Relaxed structures from a DFT study of a Si dangling bond (backed by three O) near the interface of SiO2 on Si0.75Ge0.25(001) strained to Si

They can include metastable forms and reference structures, such as a clean host or a free molecule. Learned potentials proposed many of the starting structures, and made any amorphous part.

A reaction's end (ClGe20H6O69Si113, net moment 1 μB), relaxed in r2SCAN:
209
Lattice="10.8886 0 0 0 10.8886 0 0.5327 0.1803 30.2467" pbc="T T T"
O 8.333 2.704 0.248
O 2.815 8.183 0.171
Si 4.411 4.122 0.645
Si 1.667 7.086 0.639
Si 3.942 9.306 0.639
Si 1.292 1.274 0.712
Si 9.161 9.097 0.734
Si 7.25 1.564 0.758
Si 9.455 3.765 0.834
Si 7.465 7.374 0.752
Si 2.827 5.406 1.872
Si 5.593 8.193 1.943
Si 2.835 0.034 1.973
Si 8.336 5.52 1.959
Si 0.102 8.203 1.982
Si 5.692 2.771 2.055
Si 8.298 10.843 2.08
Si 0.054 2.596 2.182
Si 4.223 1.402 3.325
Si 1.505 4.06 3.327
Si 4.219 6.772 3.271
Si 7.013 4.15 3.396
Si 9.704 6.801 3.38
Si 6.862 9.546 3.403
Si 1.479 9.554 3.351
Si 9.615 1.268 3.517
Si 2.883 2.753 4.716
Ge 5.548 5.442 4.749
Si 2.88 8.17 4.658
Si 8.302 8.184 4.712
Si 8.319 2.751 4.778
Ge 0.146 5.407 4.763
Ge 0.128 10.819 4.844
Ge 5.518 10.908 4.785
Ge 1.543 6.831 6.131
Ge 6.952 6.838 6.15
Si 4.163 9.5 6.141
Ge 1.524 1.392 6.154
Ge 6.937 1.408 6.175
Si 4.199 4.075 6.158
Si 9.668 4.055 6.18
Si 9.616 9.473 6.192
Si 2.876 5.444 7.541
Si 8.31 5.427 7.523
Si 11.01 8.15 7.532
Si 5.549 8.193 7.53
Si 2.85 10.87 7.532
Si 8.298 10.884 7.546
Si 0.132 2.724 7.56
Si 5.554 2.754 7.551
Si 4.189 1.379 8.872
Si 9.643 1.368 8.918
Si 1.519 4.068 8.895
Si 6.954 4.082 8.901
Si 4.21 6.829 8.911
Si 9.658 6.788 8.883
Si 1.482 9.512 8.888
Si 6.921 9.534 8.895
Si 8.3 8.161 10.219
Si 2.886 2.737 10.271
Si 8.303 2.744 10.293
Ge 5.577 5.437 10.292
Ge 11.008 5.401 10.273
Si 2.854 8.198 10.276
Ge 5.528 10.909 10.27
Ge 10.999 10.858 10.297
Si 9.598 9.472 11.646
Ge 1.536 1.371 11.681
Ge 6.892 1.416 11.704
Si 4.221 4.067 11.696
Si 9.659 4.063 11.705
Ge 1.517 6.791 11.675
Ge 6.98 6.831 11.697
Si 4.168 9.566 11.683
Si 11.042 2.718 13.049
Si 10.939 8.102 13.008
Si 5.558 8.236 12.998
Si 8.223 10.822 12.986
Si 2.914 5.431 13.07
Si 8.337 5.431 13.097
Si 2.861 10.904 13.136
Si 5.538 2.781 13.165
Si 9.605 1.289 14.248
Si 1.421 9.43 14.315
Si 1.556 4.057 14.411
Si 4.27 6.887 14.373
Si 6.878 9.529 14.43
Si 6.977 4.137 14.505
Si 9.648 6.801 14.5
Si 4.185 1.419 14.564
Si 10.898 10.754 15.581
Si 8.374 2.652 15.7
Si 2.807 8.159 15.701
Ge 11.091 5.413 15.818
Ge 5.772 5.744 15.845
Si 8.273 8.222 15.803
Si 3.025 2.973 15.949
Ge 5.578 10.916 15.911
O 1.075 0.898 16.281
Si 10.076 3.62 16.98
Si 4.209 4.604 17.083
Si 1.816 6.577 17.122
Si 3.955 9.61 17.102
Si 9.42 9.762 17.092
Si 7.299 1.165 17.152
Si 0.807 2.006 17.435
O 2.316 2.623 17.449
Ge 6.94 7.189 17.503
O 3.029 5.608 17.651
O 8.369 10.908 17.65
H 3.021 10.537 17.8
O 5.02 3.983 18.35
H 9.647 3.985 18.342
O 1.108 7.222 18.438
O 9.995 8.973 18.411
O 6.808 2.018 18.454
Si 5.344 8.573 18.623
O 11.183 1.194 18.74
Si 6.325 3.418 19.108
O 7.552 4.486 19.145
O 9.595 6.427 19.19
Si 10.635 7.683 19.166
Si 8.013 6.039 19.381
O 5.932 9.876 19.456
O 4.786 7.54 19.78
Si 10.917 1.262 20.331
O 5.852 3.133 20.61
O 9.333 1.219 20.718
O 11.043 8.161 20.656
O 0.679 2.647 20.817
O 4.643 0.816 21.018
O 7.748 6.344 20.968
Si 5.64 10.438 20.955
O 0.699 10.809 20.964
O 3.261 2.997 21.242
Si 4.583 7.691 21.388
Si 4.719 2.372 21.467
O 1.601 5.002 21.579
Si 10.929 9.469 21.601
O 7.038 10.936 21.564
Si 1.771 3.381 21.748
O 3.055 7.294 21.73
Si 8.594 0.289 21.837
O 4.945 9.225 21.786
O 9.347 9.744 21.847
O 5.54 6.703 22.229
Si 7.039 6.133 22.417
Si 2.325 6.091 22.53
O 7.012 4.575 22.878
O 5.219 2.566 22.994
O 0.773 9.189 23
O 1.442 2.862 23.238
O 8.735 0.993 23.277
O 3.455 5.258 23.338
O 1.306 6.701 23.618
O 7.757 6.986 23.595
Si 6.213 3.528 23.837
H 2.001 3.098 23.984
Si 0.677 8.084 24.166
O 10.044 7.788 24.557
Si 8.083 1.222 24.73
O 7.203 2.581 24.692
O 5.347 4.407 24.889
Si 3.911 5.136 24.873
Cl 3.369 0.547 25.027
Si 8.597 7.241 24.954
O 7.182 10.81 25.137
O 1.464 8.659 25.444
O 2.761 4.207 25.546
O 4.005 6.595 25.554
O 9.311 1.441 25.759
O 8.733 5.834 25.765
O 7.94 8.379 25.91
O 5.423 8.839 25.959
Si 6.865 9.572 26.145
H 3.4 0.881 26.266
O 0.747 2.714 26.388
Si 4.523 7.675 26.647
Si 2.022 3.593 26.838
Si 10.15 2.245 26.872
Si 1.648 8.624 27.06
O 9.348 3.617 27.221
Si 8.959 5.194 27.236
O 3.248 8.4 27.335
O 3.089 2.635 27.597
O 6.914 10.209 27.643
O 5.271 4.156 27.658
O 5.398 6.836 27.739
O 1.127 10.035 27.721
O 1.623 4.824 27.799
O 5.321 1.444 27.982
O 10.156 6.033 27.97
O 10.351 1.208 28.11
O 7.587 5.356 28.064
Si 4.549 2.835 28.269
Si 6.005 5.455 28.326
Si 6.138 0.242 28.721
Si 0.575 5.537 28.799
Si 11.038 10.785 28.785
O 9.949 9.739 29.397
O 5.109 10.189 29.546
O 1.378 6.721 29.559
H 7.707 7.322 29.565
O 7.205 0.964 29.69
O 10.938 4.431 29.846
O 4.412 3.131 29.855
O 5.746 5.384 29.934
H 2.347 2.416 29.988
O 0.981 0.346 30.092

A reaction's end (ClGe20H6O69Si113, net moment 1 μB), relaxed in r2SCAN:
209
Lattice="10.8886 0 0 0 10.8886 0 0.5327 0.1803 30.2467" pbc="T T T"
O 2.825 8.217 0.116
O 8.34 2.722 0.225
Si 1.673 7.136 0.617
Si 1.3 1.293 0.731
Si 4.404 4.155 0.684
Si 3.946 9.321 0.651
Si 7.266 1.589 0.778
Si 7.465 7.391 0.783
Si 9.143 9.106 0.762
Si 9.44 3.783 0.869
Si 2.812 5.444 1.863
Si 2.842 0.045 1.975
Si 8.331 5.531 1.978
Si 0.095 8.22 1.974
Si 5.586 8.216 1.951
Si 5.689 2.783 2.058
Si 8.294 10.855 2.092
Si 0.053 2.611 2.183
Si 4.219 1.419 3.327
Si 1.512 4.072 3.318
Si 4.207 6.801 3.271
Si 1.479 9.561 3.347
Si 7.011 4.162 3.404
Si 9.705 6.82 3.381
Si 6.862 9.558 3.413
Si 9.609 1.286 3.523
Si 2.883 2.77 4.705
Ge 5.533 5.453 4.744
Si 2.873 8.183 4.654
Si 8.304 8.196 4.7
Si 8.311 2.765 4.775
Ge 0.139 5.41 4.755
Ge 0.123 10.826 4.838
Ge 5.51 10.915 4.785
Ge 1.524 1.404 6.145
Ge 1.54 6.838 6.127
Ge 6.953 6.851 6.142
Si 4.155 9.505 6.14
Ge 6.934 1.417 6.174
Si 4.193 4.083 6.158
Si 9.661 4.061 6.179
Si 9.61 9.478 6.187
Si 11.013 2.728 7.549
Si 5.545 2.76 7.544
Si 2.869 5.446 7.535
Si 8.303 5.429 7.513
Si 5.542 8.197 7.519
Si 11.001 8.153 7.522
Si 2.844 10.874 7.524
Si 8.293 10.885 7.536
Si 4.182 1.383 8.863
Si 9.636 1.372 8.906
Si 1.514 4.068 8.885
Si 6.951 4.084 8.89
Si 4.203 6.834 8.9
Si 9.648 6.793 8.873
Si 1.478 9.513 8.876
Si 6.917 9.534 8.885
Si 8.292 8.161 10.211
Si 2.878 2.737 10.263
Si 8.298 2.745 10.281
Ge 5.568 5.436 10.28
Ge 10.999 5.4 10.26
Si 2.848 8.2 10.264
Ge 5.52 10.907 10.259
Ge 10.99 10.855 10.284
Si 9.591 9.469 11.639
Ge 1.529 1.368 11.671
Ge 6.889 1.414 11.693
Si 4.215 4.065 11.687
Si 9.653 4.061 11.697
Ge 1.511 6.79 11.663
Ge 6.973 6.829 11.689
Si 4.161 9.565 11.676
Si 11.034 2.715 13.041
Si 10.932 8.099 12.998
Si 5.551 8.233 12.99
Si 8.22 10.819 12.978
Si 2.907 5.427 13.06
Si 8.331 5.427 13.088
Si 2.854 10.9 13.127
Si 5.532 2.778 13.152
Si 9.602 1.283 14.243
Si 1.415 9.425 14.306
Si 1.552 4.053 14.401
Si 4.263 6.883 14.364
Si 6.875 9.525 14.422
Si 6.974 4.128 14.493
Si 9.644 6.796 14.49
Si 4.18 1.416 14.552
Si 10.893 10.745 15.577
Si 8.369 2.645 15.695
Si 2.8 8.154 15.695
Ge 11.086 5.407 15.812
Ge 5.764 5.731 15.833
Si 8.272 8.218 15.795
Si 3.024 2.971 15.936
Ge 5.575 10.915 15.901
O 1.072 0.88 16.292
Si 10.071 3.612 16.975
Si 7.296 1.158 17.147
Si 4.204 4.599 17.079
Si 1.812 6.569 17.116
Si 3.95 9.609 17.089
Si 9.415 9.755 17.091
Si 0.81 2.004 17.427
O 2.317 2.621 17.442
Ge 6.935 7.177 17.486
O 3.024 5.602 17.655
O 8.366 10.902 17.657
H 3.026 10.526 17.814
H 9.646 3.969 18.342
O 5.01 3.98 18.358
O 1.106 7.213 18.44
O 9.991 8.972 18.425
O 6.803 2.009 18.458
Si 5.34 8.56 18.597
O 11.217 1.207 18.758
Si 6.318 3.41 19.104
O 7.543 4.479 19.165
O 9.591 6.419 19.197
Si 10.631 7.674 19.161
Si 8.004 6.038 19.366
O 5.936 9.849 19.459
O 4.762 7.531 19.759
Si 10.919 1.233 20.334
O 5.847 3.117 20.614
O 9.328 1.167 20.694
O 11.042 8.135 20.664
O 0.652 2.603 20.9
O 4.651 0.79 21.03
O 7.743 6.352 20.964
Si 5.64 10.406 20.951
O 0.704 10.783 20.973
O 3.254 2.968 21.242
Si 4.567 7.673 21.359
Si 4.718 2.349 21.46
O 1.588 4.968 21.615
Si 10.939 9.442 21.604
O 7.039 10.887 21.584
O 3.039 7.274 21.721
Si 8.596 0.256 21.825
Si 1.774 3.347 21.773
O 4.933 9.198 21.785
O 9.362 9.719 21.885
O 5.511 6.669 22.203
Si 7.017 6.125 22.393
Si 2.329 6.074 22.528
O 7.004 4.564 22.861
O 5.204 2.546 23.003
O 0.801 9.164 23.009
O 8.746 0.998 23.251
O 1.517 2.845 23.294
O 3.467 5.242 23.337
O 7.689 6.978 23.603
O 1.346 6.679 23.658
Si 6.218 3.514 23.817
H 2.032 3.246 23.998
Si 0.659 8.048 24.156
O 10.018 7.738 24.466
Si 8.109 1.227 24.704
O 7.213 2.576 24.68
O 5.356 4.383 24.891
Si 3.953 5.161 24.858
Si 8.58 7.224 24.927
O 7.218 10.816 25.136
O 4.059 6.615 25.535
O 1.348 8.582 25.515
O 2.784 4.256 25.572
O 9.351 1.454 25.721
O 8.728 5.822 25.742
Cl 3.001 11.025 25.751
O 7.986 8.381 25.906
O 5.476 8.846 25.939
Si 6.919 9.579 26.147
O 0.771 2.731 26.4
Si 4.58 7.688 26.633
Si 2.097 9.379 26.675
Si 1.992 3.665 26.82
Si 10.148 2.243 26.869
H 3.129 1.673 27.069
O 9.353 3.614 27.202
Si 8.994 5.202 27.215
O 3.277 8.444 27.258
O 3.161 2.578 27.502
O 5.312 4.182 27.643
O 6.946 10.216 27.641
O 5.415 6.851 27.745
O 1.104 9.979 27.768
O 1.718 4.767 27.92
O 10.258 6.01 27.863
O 5.356 1.448 27.977
O 10.377 1.195 28.077
O 7.63 5.385 28.059
Si 4.685 2.861 28.309
Si 6.053 5.487 28.35
Si 6.18 0.231 28.746
Si 0.599 5.558 28.834
Si 11.025 10.78 28.821
O 9.925 9.759 29.407
O 1.397 6.779 29.503
O 5.118 10.203 29.533
H 7.698 7.337 29.594
O 7.228 0.997 29.682
O 4.381 3.183 29.833
O 10.9 4.487 29.859
O 5.771 5.379 29.934
H 2.333 2.42 29.969
O 1.004 0.364 30.077

A reaction's end (ClGe20H6O69Si113, net moment 1 μB), relaxed in r2SCAN:
209
Lattice="10.8886 0 0 0 10.8886 0 0.5327 0.1803 30.2467" pbc="T T T"
O 2.814 8.197 0.172
O 8.325 2.705 0.277
Si 4.405 4.107 0.612
Si 1.654 7.097 0.582
Si 3.941 9.319 0.619
Si 1.272 1.272 0.691
Si 9.129 9.107 0.747
Si 7.249 1.559 0.775
Si 9.436 3.783 0.846
Si 7.445 7.373 0.76
Si 2.818 5.413 1.842
Si 5.579 8.202 1.948
Si 2.826 0.044 1.962
Si 8.309 5.525 1.981
Si 0.09 8.203 1.963
Si 5.673 2.769 2.058
Si 8.293 10.847 2.118
Si 0.055 2.608 2.176
Si 4.209 1.403 3.322
Si 1.502 4.074 3.313
Si 4.199 6.776 3.254
Si 1.468 9.555 3.33
Si 6.988 4.15 3.399
Si 9.696 6.809 3.375
Si 6.847 9.55 3.414
Si 9.618 1.285 3.519
Si 2.872 2.762 4.716
Si 2.866 8.174 4.658
Si 8.294 8.188 4.721
Si 8.307 2.76 4.788
Ge 0.139 5.413 4.761
Ge 5.528 5.453 4.752
Ge 0.126 10.82 4.844
Ge 5.502 10.914 4.795
Ge 1.531 6.836 6.13
Ge 6.94 6.841 6.15
Si 4.149 9.503 6.141
Ge 1.515 1.397 6.151
Ge 6.925 1.411 6.177
Si 4.186 4.082 6.156
Si 9.66 4.065 6.18
Si 9.608 9.482 6.192
Si 8.301 5.433 7.532
Si 2.865 5.45 7.55
Si 5.538 8.198 7.538
Si 11.002 8.157 7.541
Si 2.841 10.876 7.542
Si 11.011 2.729 7.566
Si 5.544 2.763 7.558
Si 8.289 10.89 7.556
Si 4.179 1.387 8.876
Si 9.633 1.375 8.922
Si 1.509 4.073 8.899
Si 6.944 4.089 8.906
Si 4.199 6.834 8.915
Si 9.647 6.797 8.887
Si 1.473 9.519 8.894
Si 6.911 9.539 8.9
Si 8.29 8.167 10.234
Si 2.876 2.744 10.285
Si 8.293 2.751 10.306
Ge 5.569 5.445 10.306
Ge 11 5.41 10.283
Si 2.845 8.204 10.288
Ge 5.52 10.918 10.28
Ge 10.99 10.865 10.309
Ge 1.526 1.377 11.692
Ge 6.883 1.423 11.713
Si 4.214 4.073 11.705
Si 9.649 4.071 11.712
Ge 1.508 6.798 11.684
Ge 6.971 6.839 11.71
Si 9.589 9.48 11.657
Si 4.159 9.575 11.689
Si 10.931 8.11 13.023
Si 5.551 8.248 13.012
Si 8.213 10.83 13.002
Si 11.027 2.724 13.064
Si 2.905 5.438 13.083
Si 8.33 5.437 13.113
Si 2.854 10.911 13.149
Si 5.531 2.788 13.18
Si 9.591 1.298 14.265
Si 1.415 9.439 14.328
Si 1.543 4.064 14.417
Si 4.263 6.896 14.38
Si 6.87 9.54 14.448
Si 6.971 4.143 14.52
Si 9.641 6.809 14.513
Si 4.179 1.423 14.575
Si 10.891 10.764 15.598
Si 8.365 2.659 15.728
Si 2.804 8.169 15.712
Ge 11.082 5.417 15.833
Si 8.266 8.231 15.817
Ge 5.77 5.76 15.85
Ge 5.569 10.925 15.935
Si 3.015 2.981 15.953
O 1.067 0.918 16.281
Si 10.073 3.624 17.003
Si 4.206 4.612 17.078
Si 1.812 6.585 17.13
Si 3.952 9.609 17.123
Si 9.416 9.769 17.112
Si 7.288 1.175 17.19
O 2.314 2.632 17.449
Si 0.807 2.008 17.46
Ge 6.942 7.189 17.513
O 3.026 5.614 17.644
O 8.364 10.915 17.658
H 3.007 10.538 17.804
O 5.028 3.976 18.317
H 9.639 3.997 18.359
O 1.107 7.235 18.436
O 9.993 8.971 18.415
O 6.804 2.023 18.49
Si 5.35 8.573 18.643
O 11.189 1.188 18.752
Si 6.306 3.427 19.138
O 7.542 4.492 19.143
O 9.599 6.425 19.172
Si 10.636 7.685 19.182
Si 8.021 6.035 19.393
O 5.955 9.877 19.441
O 4.798 7.532 19.783
Si 10.94 1.269 20.358
O 5.796 3.193 20.623
O 9.349 1.232 20.727
O 11.046 8.159 20.662
O 0.713 2.657 20.808
O 4.679 0.853 20.922
Si 5.645 10.461 20.941
O 7.768 6.356 20.968
O 0.701 10.8 20.97
O 3.251 3.004 21.326
Si 4.591 7.704 21.4
Si 4.705 2.366 21.509
O 7.047 10.948 21.549
O 1.583 5.02 21.642
Si 10.929 9.465 21.619
O 3.071 7.284 21.729
Si 8.601 0.291 21.832
Si 1.754 3.395 21.821
O 4.949 9.244 21.756
O 9.34 9.74 21.824
O 5.579 6.742 22.237
Si 7.067 6.155 22.43
Si 2.359 6.093 22.576
O 7.05 4.601 22.889
O 5.331 2.535 22.988
O 0.734 9.168 23.023
O 8.753 0.975 23.279
O 1.414 3.017 23.338
O 3.525 5.27 23.333
O 7.814 7.014 23.585
H 1.857 2.182 23.656
O 1.408 6.741 23.703
Cl 2.996 0.575 23.821
Si 6.268 3.528 23.842
Si 0.723 8.105 24.229
O 10.104 7.74 24.63
Si 8.119 1.225 24.735
O 7.281 2.608 24.706
O 5.385 4.378 24.897
Si 3.964 5.139 24.87
Si 8.631 7.238 24.964
O 7.207 10.828 25.164
O 4.136 6.614 25.513
O 1.455 8.718 25.512
O 2.817 4.309 25.625
O 9.358 1.416 25.759
O 8.697 5.816 25.765
O 7.964 8.381 25.91
O 5.448 8.872 26.002
Si 6.901 9.58 26.155
O 0.785 2.699 26.374
H 2.935 10.655 26.376
Si 4.571 7.665 26.652
Si 2.204 9.451 26.739
Si 2.066 3.572 26.817
Si 10.198 2.233 26.857
O 9.382 3.599 27.223
Si 8.981 5.174 27.22
O 3.26 8.335 27.333
O 3.129 2.606 27.569
O 5.319 4.144 27.664
O 6.973 10.197 27.669
O 5.442 6.83 27.76
O 1.635 4.733 27.867
O 10.196 6.026 27.915
O 1.078 9.869 27.854
O 5.395 1.451 27.989
O 10.397 1.193 28.105
O 7.636 5.338 28.103
Si 4.573 2.818 28.235
Si 6.046 5.442 28.324
Si 6.173 0.233 28.716
Si 0.586 5.526 28.777
Si 11.021 10.754 28.804
O 9.871 9.776 29.43
O 1.379 6.739 29.509
O 5.117 10.192 29.536
H 7.696 7.318 29.574
O 7.221 0.925 29.735
O 4.41 3.116 29.835
H 2.322 2.389 29.938
O 10.901 4.496 29.883
O 5.769 5.369 29.94
O 0.934 0.32 30.143

A reaction's end (ClGe20H6O69Si113, net moment 1 μB), relaxed in r2SCAN:
209
Lattice="10.8886 0 0 0 10.8886 0 0.5327 0.1803 30.2467" pbc="T T T"
H 1.475 2.445 0.047
Si 1.771 1.002 0.118
O 2.851 8.204 0.163
O 8.38 2.71 0.253
Si 4.385 4.115 0.644
Si 1.678 7.118 0.598
Si 7.284 1.577 0.747
Si 9.148 9.099 0.737
Si 3.998 9.294 0.67
Si 9.501 3.771 0.836
Si 7.474 7.362 0.769
Si 2.82 5.429 1.861
Si 2.852 0.04 1.973
Si 5.704 2.777 2.034
Si 8.359 5.514 1.971
Si 0.107 8.214 1.96
Si 5.62 8.175 1.981
Si 8.307 10.851 2.084
Si 0.054 2.673 2.265
Si 4.237 1.419 3.314
Si 4.217 6.772 3.281
Si 1.472 9.571 3.333
Si 1.527 4.101 3.354
Si 7.02 4.149 3.392
Si 9.721 6.815 3.379
Si 6.877 9.56 3.419
Si 9.633 1.268 3.515
Si 2.903 2.77 4.719
Si 2.881 8.191 4.652
Si 8.32 8.195 4.719
Ge 5.521 0.034 4.788
Si 8.329 2.756 4.777
Ge 0.156 5.438 4.787
Ge 5.556 5.44 4.752
Ge 0.139 10.825 4.85
Ge 6.962 6.845 6.148
Ge 1.555 6.861 6.147
Si 4.168 9.511 6.141
Ge 1.537 1.404 6.152
Ge 6.943 1.418 6.183
Si 4.212 4.082 6.171
Si 9.676 4.064 6.181
Si 9.627 9.483 6.204
Si 8.316 5.433 7.527
Si 2.886 5.458 7.547
Si 5.557 8.2 7.528
Si 2.858 10.881 7.537
Si 0.141 2.732 7.561
Si 5.563 2.761 7.565
Si 11.019 8.167 7.551
Si 8.304 10.893 7.553
Si 4.196 1.385 8.882
Si 9.652 1.377 8.923
Si 1.527 4.077 8.898
Si 6.963 4.09 8.911
Si 4.22 6.839 8.917
Si 9.664 6.794 8.89
Si 1.492 9.527 8.902
Si 6.927 9.54 8.899
Si 8.305 8.166 10.226
Si 2.892 2.745 10.279
Si 8.313 2.751 10.302
Ge 5.585 5.446 10.301
Ge 11.015 5.406 10.281
Si 2.863 8.206 10.285
Ge 5.535 10.912 10.278
Ge 11.006 10.869 10.308
Ge 1.543 1.38 11.692
Ge 6.901 1.42 11.71
Si 4.228 4.074 11.702
Si 9.667 4.068 11.717
Ge 1.524 6.796 11.683
Ge 6.988 6.837 11.708
Si 9.605 9.477 11.653
Si 4.176 9.571 11.695
Si 10.944 8.105 13.016
Si 5.566 8.239 13.011
Si 8.231 10.826 12.994
Si 11.048 2.723 13.063
Si 2.919 5.435 13.08
Si 8.344 5.435 13.108
Si 2.867 10.91 13.145
Si 5.546 2.787 13.169
Si 9.612 1.29 14.26
Si 1.425 9.433 14.323
Si 1.563 4.061 14.425
Si 4.275 6.889 14.385
Si 6.89 9.53 14.441
Si 6.985 4.138 14.514
Si 9.656 6.802 14.513
Si 4.192 1.427 14.57
Si 10.903 10.753 15.595
Si 8.383 2.654 15.713
Si 2.808 8.161 15.71
Ge 11.097 5.412 15.836
Si 8.281 8.222 15.819
Ge 5.776 5.74 15.855
Ge 5.589 10.925 15.911
Si 3.032 2.975 15.961
O 1.079 0.9 16.293
Si 10.083 3.616 17.001
Si 4.212 4.607 17.098
Si 1.817 6.582 17.14
Si 3.961 9.622 17.092
Si 9.427 9.761 17.113
Si 7.306 1.167 17.163
Si 0.818 1.999 17.456
O 2.324 2.621 17.461
Ge 6.946 7.18 17.513
O 3.031 5.611 17.665
O 8.375 10.91 17.663
H 3.034 10.545 17.803
O 5.021 3.988 18.368
H 9.644 3.984 18.359
O 9.998 8.976 18.439
O 6.809 2.019 18.464
O 1.108 7.224 18.458
Si 5.339 8.569 18.603
O 11.217 1.175 18.763
Si 6.321 3.413 19.128
O 7.547 4.483 19.18
O 9.594 6.427 19.212
Si 10.636 7.682 19.192
Si 8.013 6.036 19.405
O 5.938 9.854 19.455
O 4.734 7.539 19.739
Si 10.921 1.224 20.349
O 5.839 3.11 20.624
O 9.328 1.159 20.698
O 11.041 8.147 20.688
O 0.655 2.608 20.869
O 4.648 0.786 21.018
O 7.753 6.343 20.995
Si 5.638 10.404 20.955
O 0.709 10.783 21.001
O 3.243 2.958 21.228
Si 4.542 7.67 21.347
Si 4.702 2.341 21.47
O 1.587 4.968 21.584
Si 10.942 9.447 21.648
O 7.04 10.879 21.576
O 3.014 7.28 21.7
Si 8.592 0.261 21.842
Si 1.766 3.35 21.768
O 4.928 9.19 21.771
O 9.364 9.727 21.91
O 5.488 6.65 22.157
Si 6.983 6.108 22.411
Si 2.318 6.069 22.515
O 6.968 4.546 22.861
O 5.18 2.531 23.008
O 0.796 9.155 23.049
O 8.72 1.02 23.254
O 1.488 2.845 23.273
O 3.468 5.25 23.309
O 1.321 6.659 23.634
O 7.607 6.962 23.639
Si 6.178 3.508 23.835
H 1.941 3.247 24.021
Si 0.622 8.007 24.169
O 9.963 7.69 24.381
Si 8.079 1.232 24.715
O 7.175 2.573 24.693
O 5.318 4.384 24.894
Si 3.898 5.142 24.853
Si 8.546 7.212 24.932
O 7.2 10.805 25.123
O 2.716 4.242 25.51
O 4.02 6.604 25.522
O 1.242 8.47 25.577
Cl 2.886 10.931 25.604
O 9.314 1.476 25.726
O 8.709 5.821 25.763
O 7.991 8.389 25.907
O 5.471 8.814 25.943
Si 6.901 9.57 26.14
O 0.728 2.751 26.399
Si 4.537 7.674 26.625
Si 2.062 9.375 26.623
Si 2.016 3.624 26.828
Si 10.134 2.264 26.866
O 9.322 3.624 27.243
Si 8.95 5.208 27.244
O 3.245 8.447 27.243
O 3.101 2.691 27.56
O 6.938 10.217 27.631
O 5.304 4.138 27.674
O 1.627 4.861 27.785
O 5.351 6.826 27.751
O 1.073 9.955 27.754
O 10.161 6.051 27.95
O 5.344 1.446 28.01
O 10.325 1.183 28.066
O 7.582 5.402 28.076
Si 4.542 2.826 28.266
Si 5.997 5.455 28.336
Si 6.181 0.248 28.728
Si 0.584 5.574 28.785
Si 10.986 10.765 28.771
H 3.171 0.801 29.228
O 9.892 9.74 29.394
O 1.387 6.78 29.507
H 7.692 7.322 29.586
O 5.216 10.163 29.592
O 7.268 0.984 29.665
O 4.351 3.132 29.856
O 10.962 4.479 29.851
O 5.729 5.377 29.94
O 0.907 0.363 30.083
